Relaxed surfaces of ZnMn2F6 (P42/mnm)

Miller indices refer to the conventional cell with roughly a = 4.8 Å, c = 9.7 Å. A slab's termination, or an adsorbate's site, needn't be the most stable one. Unless it was free, the lattice is the bulk crystal's, which may come from another functional.

A (110) slab with H2O added as an adsorbate (36 F, 2 H, 12 Mn, 1 O and 6 Zn atoms), relaxed in r2SCAN with the first 36 atoms held:
57
Lattice="6.8117 0 0 0 9.7098 0 0 0 23.8601" pbc="T T F"
F 0 -0.001 6.004
F 0 3.286 6.011
F 0 6.422 6.012
Zn 0 4.854 7.143
F 2.126 4.855 7.13
F 4.686 4.855 7.13
Mn 0 1.628 7.167
F 2.161 1.553 7.161
F 4.651 1.553 7.161
Mn 0 8.08 7.168
F 2.161 8.158 7.162
F 4.651 8.158 7.162
Mn 3.406 3.225 7.3
Mn 3.406 6.485 7.299
Zn 3.406 0 7.383
F 0 3.309 8.594
F 0 6.401 8.595
F 0 0 8.682
F 3.406 0 9.335
F 3.406 3.288 9.347
F 3.406 6.423 9.347
Zn 0 0.001 10.68
F 1.338 1.585 10.68
Mn 3.406 1.639 10.68
F 5.474 1.585 10.68
Mn 0 3.244 10.68
F 1.416 4.856 10.68
Zn 3.406 4.856 10.68
F 5.395 4.856 10.68
Mn 0 6.467 10.68
F 1.338 8.126 10.68
Mn 3.406 8.071 10.68
F 5.474 8.126 10.68
F 3.406 0 12.025
F 3.406 3.288 12.013
F 3.406 6.423 12.013
F 0.035 9.688 12.678
F 0.073 3.325 12.787
F 0.077 6.443 12.767
Zn 3.417 0.009 13.974
F 4.714 1.505 14.032
Mn 3.368 6.497 14.041
Mn 0.032 1.616 14.143
Mn 3.467 3.233 14.123
F 4.739 4.964 14.063
F 2.166 1.547 14.212
Zn 0.011 4.885 14.168
Mn 6.81 8.092 14.222
F 2.157 8.178 14.228
F 4.652 8.152 14.225
F 2.114 4.857 14.289
F 6.809 0.03 15.373
F 6.619 3.301 15.379
F 0.023 6.413 15.37
H 5.116 3.235 16.114
O 4.136 3.151 16.199
H 3.853 3.772 16.875

A (110) slab with H2O added as an adsorbate (36 F, 2 H, 12 Mn, 1 O and 6 Zn atoms), relaxed in r2SCAN with the first 36 atoms held:
57
Lattice="6.8117 0 0 0 9.7098 0 0 0 23.8601" pbc="T T F"
F 0 -0.001 6.004
F 0 3.286 6.011
F 0 6.422 6.012
Zn 0 4.854 7.143
F 2.126 4.855 7.13
F 4.686 4.855 7.13
Mn 0 1.628 7.167
F 2.161 1.553 7.161
F 4.651 1.553 7.161
Mn 0 8.08 7.168
F 2.161 8.158 7.162
F 4.651 8.158 7.162
Mn 3.406 3.225 7.3
Mn 3.406 6.485 7.299
Zn 3.406 0 7.383
F 0 3.309 8.594
F 0 6.401 8.595
F 0 0 8.682
F 3.406 0 9.335
F 3.406 3.288 9.347
F 3.406 6.423 9.347
Zn 0 0.001 10.68
F 1.338 1.585 10.68
Mn 3.406 1.639 10.68
F 5.474 1.585 10.68
Mn 0 3.244 10.68
F 1.416 4.856 10.68
Zn 3.406 4.856 10.68
F 5.395 4.856 10.68
Mn 0 6.467 10.68
F 1.338 8.126 10.68
Mn 3.406 8.071 10.68
F 5.474 8.126 10.68
F 3.406 0 12.025
F 3.406 3.288 12.013
F 3.406 6.423 12.013
F 6.728 0.008 12.69
F 6.72 3.337 12.767
F 6.732 6.356 12.762
F 2.066 8.055 13.908
F 2.081 1.663 13.952
Mn 3.399 3.238 14.037
Mn 3.384 6.483 14.048
Zn 3.313 9.701 14.037
Mn 6.766 1.645 14.121
Mn 6.762 8.053 14.114
F 2.094 4.852 14.235
Zn 6.791 4.851 14.245
F 4.635 8.141 14.19
F 4.623 1.56 14.279
F 4.666 4.858 14.299
F 0 3.256 15.362
F 0.001 6.444 15.355
F 0.234 9.703 15.371
H 1.759 9.642 15.971
O 2.746 9.566 16.019
H 3.06 0.532 16.626

A (110) slab (36 F, 12 Mn and 6 Zn atoms), relaxed in r2SCAN with the first 36 atoms held:
54
Lattice="6.8117 0 0 0 9.7098 0 0 0 23.8601" pbc="T T F"
F 0 -0.001 6.004
F 0 3.286 6.011
F 0 6.422 6.012
Zn 0 4.854 7.143
F 2.126 4.855 7.13
F 4.686 4.855 7.13
Mn 0 1.628 7.167
F 2.161 1.553 7.161
F 4.651 1.553 7.161
Mn 0 8.08 7.168
F 2.161 8.158 7.162
F 4.651 8.158 7.162
Mn 3.406 3.225 7.3
Mn 3.406 6.485 7.299
Zn 3.406 0 7.383
F 0 3.309 8.594
F 0 6.401 8.595
F 0 0 8.682
F 3.406 0 9.335
F 3.406 3.288 9.347
F 3.406 6.423 9.347
Zn 0 0.001 10.68
F 1.338 1.585 10.68
Mn 3.406 1.639 10.68
F 5.474 1.585 10.68
Mn 0 3.244 10.68
F 1.416 4.856 10.68
Zn 3.406 4.856 10.68
F 5.395 4.856 10.68
Mn 0 6.467 10.68
F 1.338 8.126 10.68
Mn 3.406 8.071 10.68
F 5.474 8.126 10.68
F 3.406 0 12.025
F 3.406 3.288 12.013
F 3.406 6.423 12.013
F 6.806 -0.001 12.679
F 6.796 3.311 12.766
F 6.797 6.401 12.766
Zn 3.398 0.001 13.979
Mn 3.404 3.226 14.061
Mn 3.406 6.485 14.061
F 2.155 1.555 14.188
F 4.644 1.552 14.213
Mn 6.805 1.63 14.197
F 2.122 4.857 14.218
F 4.681 4.854 14.246
Zn 6.809 4.856 14.218
Mn 6.808 8.082 14.196
F 2.158 8.156 14.192
F 4.647 8.161 14.208
F 0.009 3.288 15.35
F 0 6.424 15.35
F 0.004 0.001 15.359
